Relaxed structures from a DFT study of interstitial H in amorphous InGaZnO4 of low density (4.75 g/cm³)

They can include metastable forms and reference structures, such as a clean host or a free molecule. Learned potentials proposed many of the starting structures, and made any amorphous part.

A periodic cell (Ga24HIn24O96Zn24, charge -1), relaxed in r2SCAN:
169
Lattice="13.7735 0 0 0 13.7735 0 0 0 13.7735" pbc="T T T"
O 8.668 8.432 0.012
O 0.874 12.296 0.049
O 3.468 9.832 0.06
Ga 13.14 1.549 0.192
O 11.949 0.154 0.297
O 8.63 2.189 0.448
O 2.596 7.063 0.418
O 5.718 7.756 0.456
Ga 1.879 10.825 0.539
O 5.416 2.821 0.623
O 9.911 5.385 0.599
Ga 2.687 5.22 0.705
In 10.614 8.933 0.661
Ga 7.507 7.151 0.825
Zn 12.566 12.132 0.751
Zn 4.748 1.042 0.891
O 2.993 0.352 0.996
O 6.792 10.859 1.027
Zn 7.002 12.713 1.033
O 12.443 4.876 1.296
O 7.286 5.341 1.487
In 4.078 7.73 1.762
O 8.79 13.348 1.779
O 13.366 2.1 1.918
Zn 5.646 4.184 1.993
O 4.124 5.4 1.97
Ga 10.986 5.761 2.062
O 6.112 0.37 2.179
O 1.604 4.577 2.15
O 2.373 11.449 2.191
Ga 13.673 3.915 2.297
O 11.129 7.559 2.256
O 9.866 10.061 2.289
In 8.031 1.412 2.381
Zn 7.722 9.952 2.416
O 7.725 7.984 2.581
O 11.943 12.506 2.592
O 4.834 9.46 2.92
In 2.418 13.572 2.885
Zn 12.743 0.429 2.973
In 9.973 12.04 2.987
O 7.11 3.141 3.1
Zn 8.204 4.797 3.19
Ga 3.733 10.875 3.248
O 10.115 4.889 3.452
O 3.065 7.503 3.543
Zn 10.089 8.489 3.483
O 3.733 1.381 3.686
In 2.723 5.474 3.729
O 0.662 0.01 3.822
Ga 5.269 0.333 3.827
O 4.188 12.585 3.907
O 13.076 4.181 4.002
O 8.105 11.044 4.041
O 9.478 2.054 4.231
Ga 7.544 7.513 4.377
In 11.203 3.453 4.492
O 7.13 5.772 4.492
O 4.056 4.087 4.619
O 12.108 1.301 4.729
O 6.828 0.561 4.758
Zn 7.63 2.41 4.931
In 4.216 8.653 4.901
O 3.016 10.392 4.895
O 9.775 12.93 4.931
O 9.154 8.22 5.034
Ga 3.27 2.505 5.106
Zn 7.797 12.721 5.054
Ga 10.424 0.773 5.288
O 1.512 5.743 5.421
O 1.468 2.592 5.482
O 6.523 8.647 5.478
In 0.342 0.819 5.711
In 5.644 4.933 5.718
O 4.529 6.763 5.836
In 8.236 9.934 5.885
Zn 3.135 11.951 5.9
In 0.233 4.249 5.974
O 6.816 3.332 6.273
O 11.941 3.815 6.427
O 1.883 13.361 6.436
O 4.078 1.662 6.52
Zn 2.83 6.339 6.668
H 4.293 9.094 6.749
O 7.371 11.759 6.712
O 10.227 1.473 7.014
Zn 5.775 2.115 7.289
O 4.279 12.689 7.349
In 5.725 7.823 7.37
Ga 3.142 0.411 7.501
O 13.304 1.494 7.569
Ga 11.711 2.448 7.653
O 3.471 4.747 7.692
O 5.976 5.58 7.7
O 9.337 9.871 7.659
Ga 6.056 12.682 7.733
O 6.827 0.574 7.788
Zn 8.674 0.886 7.98
O 0.626 4.241 8.166
O 7.61 7.545 8.27
O 2.197 7.104 8.402
Zn 0.88 2.231 8.811
In 8.541 11.392 8.774
Ga 2.1 5.189 8.918
Ga 7.335 5.848 8.919
O 2.469 1.166 9.011
O 5.586 2.946 9.048
Ga 4.817 4.628 9.049
Zn 9.011 8.533 9.063
O 5.046 8.799 9.081
O 9.453 13.159 9.085
O 12.617 6.821 9.192
O 6.524 11.79 9.247
O 11.459 3.179 9.351
O 8.809 5.025 9.476
In 0.561 7.85 9.737
Zn 3.417 8.133 9.671
In 13.052 4.797 9.795
O 8.384 1.817 9.851
Zn 9.613 3.401 10.113
Ga 6.514 1.95 10.234
O 3.294 4.433 10.199
O 5.963 5.666 10.214
In 6.11 10.063 10.297
O 8.29 9.971 10.36
O 1.148 5.858 10.527
Ga 9.338 0.322 10.622
O 5.427 0.468 10.553
Zn 3.497 1.088 10.604
O 0.228 2.889 10.582
O 1.995 9.042 10.624
O 9.556 7.586 10.738
O 12.96 9.05 10.933
Zn 12.316 2.093 10.977
In 11.601 7.428 11.008
O 10.959 0.851 11.23
Zn 8.903 5.798 11.279
O 11.984 5.422 11.447
O 3.627 7.121 11.452
Ga 2.764 5.436 11.65
O 6.348 8.641 11.85
O 6.545 2.814 11.918
Zn 8.374 8.73 11.917
O 5.391 11.218 11.897
Ga 5.045 12.998 11.91
O 3.191 13.269 11.904
O 9.56 4.027 12.013
O 3.454 2.297 12.097
Zn 1.572 2.869 12.074
In 5.628 6.622 12.072
O 8.628 0.102 12.293
In 2.402 8.445 12.602
Ga 4.87 3.274 12.684
O 7.565 6.073 12.733
Ga 12.957 9.418 12.744
O 4.384 5.035 12.837
O 0.83 1.275 12.932
Zn 7.23 1.296 12.962
O 11.942 2.599 12.999
O 1.772 4.587 12.995
O 11.824 7.926 13.077
In 11.426 4.597 13.18
In 10.273 1.028 13.277
Ga 2.019 13.67 13.259
O 5.915 13.701 13.398
In 5.594 9.846 13.5
O 0.83 9.462 13.571
In 8.232 4.245 13.667
O 11.874 10.557 13.701

A periodic cell (Ga24HIn24O96Zn24, charge -1), relaxed in HSE06:
169
Lattice="13.7735 0 0 0 13.7735 0 0 0 13.7735" pbc="T T T"
O 8.685 8.428 0.013
O 3.46 9.865 0.029
O 0.872 12.29 0.023
Ga 13.129 1.546 0.201
O 11.927 0.165 0.271
O 8.632 2.199 0.431
O 2.592 7.089 0.432
O 5.713 7.772 0.472
Ga 1.865 10.825 0.533
O 5.4 2.813 0.595
O 9.937 5.374 0.603
Ga 2.618 5.254 0.743
In 10.621 8.931 0.664
Zn 12.526 12.139 0.734
Ga 7.499 7.169 0.824
Zn 4.732 1.033 0.862
O 2.977 0.342 1.002
O 6.784 10.839 1.022
Zn 6.983 12.695 1.029
O 12.445 4.877 1.307
O 7.294 5.346 1.467
In 4.084 7.707 1.777
O 8.755 13.342 1.818
O 13.354 2.096 1.923
Zn 5.643 4.201 1.921
O 4.091 5.385 1.956
Ga 10.996 5.768 2.071
O 6.081 0.364 2.159
O 1.563 4.6 2.179
O 2.328 11.438 2.195
In 7.986 1.403 2.338
Ga 13.645 3.902 2.323
O 11.144 7.565 2.254
O 9.897 10.075 2.289
Zn 7.754 9.954 2.404
O 7.726 7.986 2.579
O 11.926 12.527 2.579
O 4.774 9.456 2.931
In 2.416 13.569 2.887
Zn 12.755 0.424 3.017
In 9.976 12.053 2.998
O 7.139 3.131 3.067
Zn 8.203 4.801 3.184
Ga 3.673 10.866 3.263
O 10.118 4.908 3.457
Zn 10.152 8.525 3.501
O 3.093 7.468 3.56
O 3.726 1.372 3.709
In 2.701 5.464 3.747
O 0.685 0.016 3.847
Ga 5.253 0.313 3.812
O 4.162 12.575 3.878
O 13.054 4.16 4.027
O 8.138 11.035 4.043
O 9.512 2.091 4.293
Ga 7.573 7.515 4.372
In 11.178 3.484 4.532
O 7.128 5.782 4.483
O 4.024 4.098 4.648
O 6.824 0.543 4.715
O 12.13 1.28 4.771
Zn 7.624 2.394 4.905
In 4.219 8.655 4.903
O 2.98 10.372 4.912
O 9.781 12.953 4.926
O 9.178 8.227 5.024
Ga 3.263 2.498 5.123
Zn 7.808 12.717 5.054
Ga 10.441 0.783 5.315
O 1.491 5.734 5.431
O 1.46 2.584 5.504
O 6.552 8.637 5.477
In 0.341 0.811 5.736
In 5.636 4.952 5.701
O 4.526 6.786 5.863
In 8.246 9.929 5.878
In 0.23 4.238 5.992
Zn 3.074 11.901 5.959
O 6.76 3.319 6.215
O 11.943 3.816 6.448
O 4.052 1.649 6.539
O 1.848 13.332 6.48
Zn 2.814 6.349 6.671
H 4.352 9.146 6.729
O 7.365 11.745 6.698
O 10.242 1.454 7.05
Zn 5.769 2.104 7.277
In 5.742 7.83 7.363
O 4.269 12.671 7.352
Ga 3.128 0.388 7.511
O 13.306 1.498 7.587
O 9.341 9.878 7.646
Ga 11.716 2.446 7.672
O 3.472 4.775 7.703
O 5.99 5.576 7.674
Ga 6.051 12.663 7.72
O 6.825 0.554 7.759
Zn 8.675 0.859 7.999
O 0.635 4.252 8.181
O 7.622 7.541 8.25
O 2.185 7.121 8.407
Zn 0.884 2.23 8.827
In 8.533 11.374 8.769
Ga 2.107 5.206 8.93
Ga 7.345 5.844 8.886
O 2.463 1.145 9.018
O 5.602 2.952 9.033
Ga 4.828 4.634 9.035
Zn 9.025 8.525 9.046
O 5.054 8.793 9.074
O 9.438 13.127 9.104
O 12.631 6.818 9.213
O 6.523 11.757 9.222
O 11.47 3.192 9.361
O 8.805 5.018 9.465
In 0.565 7.851 9.746
Zn 3.413 8.148 9.67
In 13.075 4.806 9.813
O 8.382 1.797 9.854
Zn 9.608 3.398 10.106
Ga 6.507 1.939 10.218
O 3.314 4.46 10.194
O 5.975 5.689 10.178
O 8.282 9.955 10.342
In 6.112 10.051 10.295
O 5.429 0.453 10.543
O 1.169 5.87 10.537
Ga 9.343 0.308 10.626
Zn 3.495 1.067 10.608
O 0.236 2.901 10.594
O 1.988 9.039 10.632
O 9.579 7.586 10.73
O 12.957 9.045 10.932
Zn 12.319 2.107 10.975
In 11.614 7.426 11.017
O 10.955 0.868 11.218
Zn 8.909 5.799 11.261
O 12.019 5.432 11.469
O 3.64 7.148 11.47
Ga 2.81 5.45 11.657
O 6.538 2.791 11.894
O 6.352 8.644 11.86
Zn 8.384 8.723 11.912
O 5.399 11.209 11.886
Ga 5.046 12.986 11.902
O 3.197 13.269 11.919
O 9.574 4.04 12.011
In 5.651 6.625 12.036
O 3.454 2.307 12.075
Zn 1.577 2.877 12.092
O 8.649 0.103 12.3
In 2.408 8.46 12.604
Ga 4.875 3.277 12.656
O 7.575 6.077 12.723
Ga 12.955 9.421 12.739
O 4.441 5.044 12.78
Zn 7.233 1.291 12.942
O 0.831 1.287 12.958
O 11.941 2.609 13.008
O 1.814 4.603 12.999
O 11.822 7.937 13.075
In 10.278 1.062 13.25
In 11.446 4.605 13.185
Ga 2.009 13.667 13.261
O 5.921 13.692 13.382
In 5.58 9.846 13.496
O 0.826 9.458 13.564
In 8.268 4.268 13.665
O 11.863 10.552 13.689

A periodic cell (Ga24HIn24O96Zn24, charge -1), relaxed in r2SCAN:
169
Lattice="13.7735 0 0 0 13.7735 0 0 0 13.7735" pbc="T T T"
O 0.871 12.262 0.031
Ga 13.17 1.532 0.206
O 11.972 0.142 0.313
O 8.652 2.117 0.432
O 2.623 7.019 0.433
O 5.774 7.729 0.388
O 5.42 2.747 0.581
O 9.879 5.392 0.589
Ga 1.854 10.795 0.57
Ga 2.624 5.167 0.721
Ga 7.622 7.075 0.655
In 10.647 8.876 0.728
Zn 12.573 12.112 0.762
Zn 4.761 0.983 0.89
O 3.023 0.232 1.002
Zn 6.938 12.62 1.108
O 6.595 10.746 1.157
O 12.399 4.842 1.325
O 7.26 5.264 1.406
In 4.211 7.519 1.714
O 8.727 13.249 1.8
O 13.395 2.086 1.935
O 4.095 5.287 1.938
Zn 5.65 4.108 1.952
Ga 10.935 5.722 2.082
H 5.444 10.227 2.114
O 6.067 0.29 2.237
O 1.548 4.619 2.186
Ga 13.637 3.902 2.331
Zn 7.874 9.893 2.339
O 9.874 10.006 2.341
O 2.13 11.382 2.305
In 8.021 1.349 2.351
O 11.076 7.51 2.362
O 7.918 7.87 2.364
O 4.684 9.723 2.545
O 11.941 12.497 2.593
In 2.358 13.607 2.892
Zn 12.706 0.429 2.995
O 7.094 3.071 3.043
In 9.989 11.992 2.996
Zn 8.148 4.771 3.167
Ga 3.479 10.854 3.366
O 10.06 4.827 3.451
O 3.317 7.525 3.538
Zn 9.824 8.263 3.517
O 3.7 1.417 3.682
In 2.69 5.548 3.735
O 0.62 0.005 3.85
Ga 5.193 0.312 3.872
O 4.034 12.58 3.95
O 13.039 4.19 4.027
Ga 7.076 7.546 4.029
O 8.01 11.034 4.007
O 9.427 2.014 4.236
O 6.96 5.736 4.34
In 11.169 3.433 4.523
O 12.088 1.313 4.731
O 3.993 4.18 4.679
In 4.807 8.634 4.747
O 6.714 0.536 4.857
Zn 7.556 2.396 4.891
O 8.64 8.185 4.939
O 9.782 12.912 4.891
Zn 7.799 12.74 4.974
Ga 3.26 2.552 5.11
O 3.354 10.191 5.062
Ga 10.409 0.755 5.279
O 1.478 5.809 5.422
O 1.455 2.601 5.49
In 0.375 0.794 5.741
In 5.592 5.031 5.746
In 8.052 9.952 5.904
In 0.227 4.268 5.974
Zn 3.296 11.879 5.956
O 4.513 7.01 6.098
O 6.746 3.366 6.201
O 6.106 9.399 6.335
O 11.939 3.804 6.447
O 1.948 13.296 6.405
O 4.073 1.681 6.502
Zn 2.767 6.475 6.667
O 7.576 11.972 6.752
O 10.244 1.451 7.01
Zn 5.779 2.142 7.259
O 4.374 12.72 7.355
Ga 3.175 0.395 7.472
O 13.33 1.47 7.576
In 5.805 7.803 7.605
O 9.336 9.803 7.589
Ga 11.729 2.42 7.655
O 3.481 4.84 7.677
O 6.042 5.543 7.719
Ga 6.154 12.73 7.744
O 6.825 0.667 7.957
Zn 8.707 0.854 7.988
O 0.635 4.247 8.159
O 2.14 7.149 8.427
O 7.605 7.492 8.567
In 8.63 11.375 8.704
Zn 0.917 2.234 8.799
Ga 2.094 5.223 8.907
O 2.488 1.138 8.985
O 5.569 2.923 9.047
Ga 4.799 4.598 9.037
Ga 7.368 5.73 8.986
Zn 9.109 8.518 9.034
O 4.892 8.922 9.065
O 9.54 13.136 9.067
O 12.6 6.803 9.228
O 6.619 11.795 9.229
O 11.501 3.143 9.36
O 8.863 4.936 9.5
Zn 3.356 8.152 9.735
In 13.065 4.78 9.809
In 0.525 7.85 9.77
O 8.44 1.767 9.877
Zn 9.663 3.322 10.146
Ga 6.547 1.867 10.154
O 3.264 4.408 10.171
O 5.947 5.587 10.221
In 6.165 10.061 10.22
O 8.352 9.975 10.312
O 1.15 5.853 10.543
Ga 9.392 0.26 10.618
O 5.438 0.423 10.564
Zn 3.518 1.047 10.576
O 0.265 2.867 10.574
O 9.609 7.559 10.727
O 1.935 9.036 10.691
Zn 12.364 2.064 10.978
O 12.929 9.048 10.982
In 11.625 7.397 11.079
O 11.005 0.826 11.23
Zn 8.997 5.771 11.272
O 11.988 5.381 11.469
O 3.623 7.112 11.47
Ga 2.79 5.404 11.647
O 6.372 8.613 11.769
Zn 8.432 8.767 11.842
O 5.471 11.202 11.85
O 6.583 2.731 11.879
Ga 5.06 12.963 11.915
O 3.209 13.233 11.9
O 9.59 3.977 12.034
In 5.647 6.596 12.03
O 3.476 2.261 12.064
Zn 1.606 2.826 12.051
O 8.684 0.031 12.288
Ga 4.911 3.224 12.634
In 2.372 8.417 12.641
O 7.608 6.053 12.686
O 4.429 4.989 12.775
Ga 12.957 9.39 12.798
Zn 7.256 1.204 12.914
O 0.868 1.253 12.957
O 11.982 2.581 13.003
O 1.786 4.545 12.987
In 11.424 4.568 13.206
O 11.874 7.867 13.156
Ga 2.03 13.617 13.248
In 10.31 1.012 13.257
In 5.557 9.794 13.385
O 5.946 13.622 13.423
In 8.223 4.167 13.635
O 8.735 8.467 13.687
O 0.809 9.403 13.656
O 3.436 9.909 13.717
O 11.868 10.523 13.752

A periodic cell (Ga24HIn24O96Zn24, charge -1), relaxed in HSE06:
169
Lattice="13.7735 0 0 0 13.7735 0 0 0 13.7735" pbc="T T T"
O 0.866 12.251 0.026
Ga 13.153 1.534 0.224
O 11.952 0.152 0.301
O 8.647 2.127 0.409
O 2.613 7.036 0.441
O 5.763 7.738 0.399
O 5.417 2.741 0.553
O 9.912 5.376 0.599
Ga 7.606 7.1 0.649
Ga 1.843 10.788 0.57
In 10.642 8.89 0.724
Ga 2.561 5.197 0.758
Zn 12.542 12.118 0.755
Zn 4.735 0.981 0.853
O 2.995 0.239 1.01
O 6.579 10.737 1.15
Zn 6.913 12.609 1.088
O 12.414 4.857 1.337
O 7.273 5.273 1.39
In 4.209 7.496 1.715
O 8.687 13.254 1.83
O 13.377 2.091 1.947
Zn 5.654 4.128 1.885
O 4.069 5.278 1.923
Ga 10.955 5.741 2.092
H 5.414 10.21 2.104
O 6.022 0.284 2.208
O 1.516 4.643 2.22
In 7.945 1.34 2.29
O 11.079 7.531 2.35
Zn 7.868 9.907 2.344
O 9.872 10.033 2.328
O 2.124 11.374 2.303
Ga 13.614 3.897 2.362
O 7.918 7.881 2.357
O 4.652 9.719 2.525
O 11.918 12.515 2.586
In 2.363 13.601 2.899
Zn 12.716 0.422 3.042
O 7.134 3.068 3.014
In 9.98 12.01 3.008
Zn 8.162 4.785 3.16
Ga 3.467 10.847 3.367
O 10.076 4.864 3.463
O 3.326 7.5 3.534
Zn 9.839 8.302 3.513
O 3.693 1.407 3.704
In 2.675 5.549 3.756
O 0.645 0.008 3.868
Ga 5.184 0.304 3.86
O 4.025 12.573 3.942
Ga 7.085 7.555 4.023
O 8.032 11.033 4.023
O 13.023 4.177 4.057
O 9.489 2.078 4.328
O 6.961 5.744 4.325
In 11.15 3.474 4.571
O 3.965 4.185 4.697
In 4.816 8.625 4.746
O 6.729 0.535 4.798
O 12.125 1.29 4.782
Zn 7.586 2.391 4.869
O 8.646 8.197 4.929
O 9.787 12.95 4.882
Zn 7.815 12.743 4.991
Ga 3.252 2.547 5.126
O 3.36 10.179 5.058
Ga 10.44 0.771 5.316
O 1.465 5.804 5.435
O 1.448 2.596 5.511
In 5.594 5.036 5.713
In 0.376 0.788 5.76
In 8.046 9.945 5.904
In 0.23 4.261 5.997
Zn 3.278 11.858 5.975
O 6.707 3.351 6.144
O 4.512 7.017 6.101
O 6.112 9.393 6.341
O 1.931 13.277 6.428
O 4.054 1.673 6.518
O 11.948 3.805 6.476
Zn 2.762 6.487 6.677
O 7.564 11.972 6.759
O 10.271 1.424 7.06
Zn 5.776 2.143 7.245
O 4.372 12.713 7.358
Ga 3.164 0.378 7.48
O 13.338 1.468 7.594
In 5.82 7.794 7.593
O 9.339 9.817 7.571
Ga 11.744 2.416 7.68
O 3.474 4.865 7.692
O 6.042 5.526 7.681
Ga 6.149 12.726 7.756
O 6.824 0.665 7.958
Zn 8.719 0.825 8.019
O 0.642 4.254 8.18
O 2.129 7.164 8.435
O 7.662 7.447 8.445
In 8.618 11.357 8.698
Zn 0.919 2.23 8.819
Ga 2.099 5.235 8.924
Ga 7.385 5.712 8.921
O 2.481 1.117 8.99
O 5.589 2.938 9.03
Ga 4.809 4.609 9.023
Zn 9.112 8.502 9.002
O 4.934 8.873 9.089
O 9.53 13.096 9.097
O 12.613 6.795 9.248
O 6.616 11.774 9.224
O 11.514 3.151 9.379
O 8.85 4.91 9.491
Zn 3.355 8.16 9.734
In 13.086 4.785 9.831
In 0.528 7.846 9.777
O 8.44 1.737 9.892
Ga 6.535 1.841 10.121
Zn 9.657 3.308 10.149
O 3.288 4.434 10.172
O 5.966 5.64 10.165
In 6.162 10.058 10.231
O 8.335 9.943 10.282
O 5.424 0.4 10.543
Ga 9.399 0.237 10.634
Zn 3.506 1.025 10.585
O 0.272 2.874 10.593
O 1.17 5.86 10.553
O 9.625 7.549 10.71
O 1.93 9.03 10.695
Zn 12.365 2.073 10.988
O 12.929 9.038 10.982
In 11.63 7.393 11.082
O 10.999 0.837 11.233
Zn 8.986 5.766 11.249
O 12.032 5.393 11.498
O 3.634 7.13 11.491
Ga 2.834 5.413 11.659
O 6.566 2.698 11.837
O 6.375 8.62 11.786
Zn 8.441 8.752 11.829
O 5.46 11.192 11.85
Ga 5.049 12.953 11.904
O 3.202 13.232 11.919
O 9.604 3.997 12.034
In 5.67 6.6 11.991
O 3.474 2.265 12.052
Zn 1.607 2.83 12.078
O 8.702 0.018 12.304
Ga 4.919 3.22 12.603
In 2.372 8.426 12.641
O 4.491 4.992 12.719
O 7.615 6.061 12.684
Ga 12.951 9.391 12.793
Zn 7.258 1.201 12.878
O 0.857 1.259 12.986
O 11.973 2.59 13.02
O 1.829 4.556 12.995
O 11.858 7.884 13.149
In 10.309 1.03 13.247
In 11.449 4.578 13.215
Ga 2.01 13.613 13.257
In 5.538 9.79 13.387
O 5.942 13.621 13.399
In 8.271 4.195 13.645
O 0.804 9.399 13.647
O 8.745 8.467 13.68
O 3.424 9.922 13.694
O 11.858 10.523 13.739
